Relaxed crystal structures

CsAg(SeO4)2 (C2/m), relaxed in r2SCAN:
{"group": "C2/m", "cell": {"a": 10.613, "b": 5.347, "c": 7.909, "beta": 115.18}, "sites": [["Cs", "2a", 0, 0, 0], ["Ag", "2d", 0, 0.5, 0.5], ["Se", "4i", 0.1965, 0, 0.645], ["O", "4i", 0.1792, 0, 0.4327], ["O", "4i", 0.3524, 0, 0.8101], ["O", "8j", 0.114, 0.2468, 0.6916]]}

CsK(ClO4)2 (R-3m), relaxed in r2SCAN:
{"group": "R-3m", "cell": {"a": 5.724, "c": 21.769}, "sites": [["Cs", "3a", 0, 0, 0], ["K", "3b", 0, 0, 0.5], ["Cl", "6c", 0, 0, 0.2342], ["O", "6c", 0, 0, 0.1678], ["O", "18h", 0.1377, 0.8623, 0.2569]]}

CsAl(SeO4)2 (P-3), relaxed in r2SCAN:
{"group": "P-3", "cell": {"a": 4.942, "c": 9.059}, "sites": [["Cs", "1a", 0, 0, 0], ["Al", "1b", 0, 0, 0.5], ["Se", "2d", "1/3", "2/3", 0.3186], ["O", "2d", "1/3", "2/3", 0.14], ["O", "6g", 0.0435, 0.3285, 0.3763]]}

CsNaGa2H8 (R-3), relaxed in r2SCAN:
{"group": "R-3", "cell": {"a": 5.307, "c": 24.59}, "sites": [["Cs", "3a", 0, 0, 0], ["Na", "3b", 0, 0, 0.5], ["Ga", "6c", 0, 0, 0.2417], ["H", "6c", 0, 0, 0.3066], ["H", "18f", 0.0114, 0.2898, 0.2224]]}

CsK(BH4)2 (R-3m), relaxed in r2SCAN:
{"group": "R-3m", "cell": {"a": 4.961, "c": 23.698}, "sites": [["Cs", "3a", 0, 0, 0], ["K", "3b", 0, 0, 0.5], ["B", "6c", 0, 0, 0.2392], ["H", "6c", 0, 0, 0.1875], ["H", "18h", 0.1342, 0.8658, 0.2568]]}

CsK(ClO4)2 (P21/m), relaxed in r2SCAN:
{"group": "P2_1/m", "cell": {"a": 9.784, "b": 5.648, "c": 7.635, "beta": 84.04}, "sites": [["Cs", "2e", 0.1648, 0.25, 0.1966], ["K", "2e", 0.6519, 0.25, 0.3091], ["Cl", "2e", 0.1151, 0.25, 0.7086], ["Cl", "2e", 0.5638, 0.25, 0.7995], ["O", "2e", 0.2365, 0.25, 0.5825], ["O", "2e", 0.6715, 0.25, 0.9162], ["O", "2e", 0.9923, 0.25, 0.6187], ["O", "2e", 0.4306, 0.25, 0.8998], ["O", "4f", 0.117, 0.0399, 0.8184], ["O", "4f", 0.5782, 0.0414, 0.6872]]}

CsBiMo2O8 (P2/c), relaxed in r2SCAN:
{"group": "P2/c", "cell": {"a": 9.61, "b": 5.115, "c": 8.231, "beta": 91.36}, "sites": [["Cs", "2e", 0, -0.0261, 0.25], ["Bi", "2f", 0.5, 0.0009, 0.25], ["Mo", "4g", 0.3025, 0.4773, -0.0057], ["O", "4g", 0.5678, 0.2586, 0.0019], ["O", "4g", 0.86, 0.3817, 0.0115], ["O", "4g", 0.3089, 0.266, 0.1663], ["O", "4g", 0.3096, 0.2652, 0.823]]}
